Relaxed structures: ThNAt

One point defect at a time was put into ThNAt: N vacancy; Th vacancy; H interstitial. The perfect cell has 24 atoms. Its lattice was held, and the atoms relaxed.

ThNAt (P4/nmm), relaxed in rVV10:
{"group": "P4/nmm", "origin": 2, "cell": {"a": 4.177, "c": 9.643}, "sites": [["At", "2c", 0.25, 0.25, 0.6615], ["N", "2a", 0.25, 0.75, 0], ["Th", "2c", 0.25, 0.25, 0.1178]]}

A neutral N vacancy in ThNAt (P4/nmm), 24-atom cell, spin-polarized, relaxed in r2SCAN+D3(BJ):
{"group": "I-4m2", "cell": {"a": 8.269, "c": 19.34}, "sites": [["At", "8i", 0, 0.2481, 0.6666], ["At", "8i", 0, 0.2496, 0.1661], ["N", "2b", 0, 0, 0.5], ["N", "4f", 0, 0.5, 0.5006], ["N", "8g", 0.2461, 0.2461, 0], ["Th", "8i", 0, 0.2518, 0.4422], ["Th", "8i", 0, 0.2532, 0.9392]]}

A neutral N vacancy in ThNAt (P4/nmm), 24-atom cell, spin-polarized, relaxed in rVV10:
{"group": "I-4m2", "cell": {"a": 8.354, "c": 19.285}, "sites": [["At", "8i", 0, 0.2477, 0.1693], ["At", "8i", 0, 0.2493, 0.6684], ["N", "2a", 0, 0, 0], ["N", "4f", 0, 0.5, 0.0003], ["N", "8g", 0.2459, 0.2459, 0.5], ["Th", "8i", 0, 0.2516, 0.9412], ["Th", "8i", 0, 0.2541, 0.4386]]}

A neutral Th vacancy in ThNAt (P4/nmm), 24-atom cell, spin-polarized, relaxed in r2SCAN+D3(BJ):
{"group": "I4mm", "cell": {"a": 8.269, "c": 19.34}, "sites": [["At", "2a", 0, 0, 0.3326], ["At", "2a", 0, 0, 0.8333], ["At", "4b", 0, 0.5, 0.3326], ["At", "8c", 0.2495, 0.2495, 0.6667], ["N", "8d", 0, 0.2486, 0.5025], ["N", "8d", 0, 0.267, 0.9943], ["Th", "2a", 0, 0, 0.5612], ["Th", "4b", 0, 0.5, 0.0621], ["Th", "8c", 0.2497, 0.2497, 0.4427]]}

A neutral Th vacancy in ThNAt (P4/nmm), 24-atom cell, spin-polarized, relaxed in rVV10:
{"group": "I4mm", "cell": {"a": 8.354, "c": 19.285}, "sites": [["At", "2a", 0, 0, 0.3309], ["At", "2a", 0, 0, 0.8305], ["At", "4b", 0, 0.5, 0.3276], ["At", "8c", 0.2488, 0.2488, 0.1707], ["N", "8d", 0, 0.2457, 0.5036], ["N", "8d", 0, 0.2738, 0.9925], ["Th", "2a", 0, 0, 0.5633], ["Th", "4b", 0, 0.5, 0.0613], ["Th", "8c", 0.2476, 0.2476, 0.9429]]}

A neutral H interstitial in ThNAt (P4/nmm), 24-atom cell, spin-polarized, relaxed in r2SCAN+D3(BJ):
25
Lattice="0 8.269 0 -8.269 0 0 4.1345 4.1345 9.6702" pbc="T T T"
N -6.202 2.073 0.013
N -2.067 2.068 0.011
N -4.135 4.136 0.005
N 0 4.136 0.005
N -6.202 6.197 0.003
N -2.067 6.203 0
N -4.129 8.271 0.008
N -0.005 8.271 0.008
Th -6.202 4.142 1.129
Th -2.067 4.144 1.125
Th -6.202 8.269 1.145
Th -2.067 8.266 1.129
At -4.117 2.079 3.247
At -0.018 2.079 3.247
At -4.125 6.189 3.227
At -0.01 6.189 3.227
H -6.202 8.746 3.557
At -2.067 4.137 6.456
At 2.067 4.134 6.451
At -2.067 8.268 6.452
At 2.067 8.263 6.466
Th -4.133 6.201 8.558
Th -0.002 6.201 8.558
Th -4.131 10.34 8.552
Th -0.003 10.34 8.552

A neutral H interstitial in ThNAt (P4/nmm), 24-atom cell, spin-polarized, relaxed in rVV10:
25
Lattice="0 8.3541 0 -8.3541 0 0 4.177 4.177 9.6426" pbc="T T T"
N -4.171 0.007 0.009
N -0.006 0.007 0.009
N -6.266 2.1 0.014
N -2.089 2.093 0.004
N -8.352 4.184 0
N -4.179 4.184 0
N -6.266 6.265 0.004
Th -6.266 4.189 1.141
Th -2.089 4.189 1.133
Th -2.089 8.357 1.141
Th -6.266 8.359 1.165
At -4.153 2.111 3.28
At -0.024 2.111 3.28
At -4.162 6.251 3.266
At -0.016 6.251 3.266
H -6.266 8.724 3.593
At -2.089 4.184 6.39
At 2.089 4.181 6.379
At -2.089 8.358 6.38
At 2.089 8.352 6.387
Th -4.174 6.268 8.518
Th -0.003 6.268 8.518
Th -4.172 10.453 8.513
Th -0.005 10.453 8.513
N 2.089 10.45 9.639
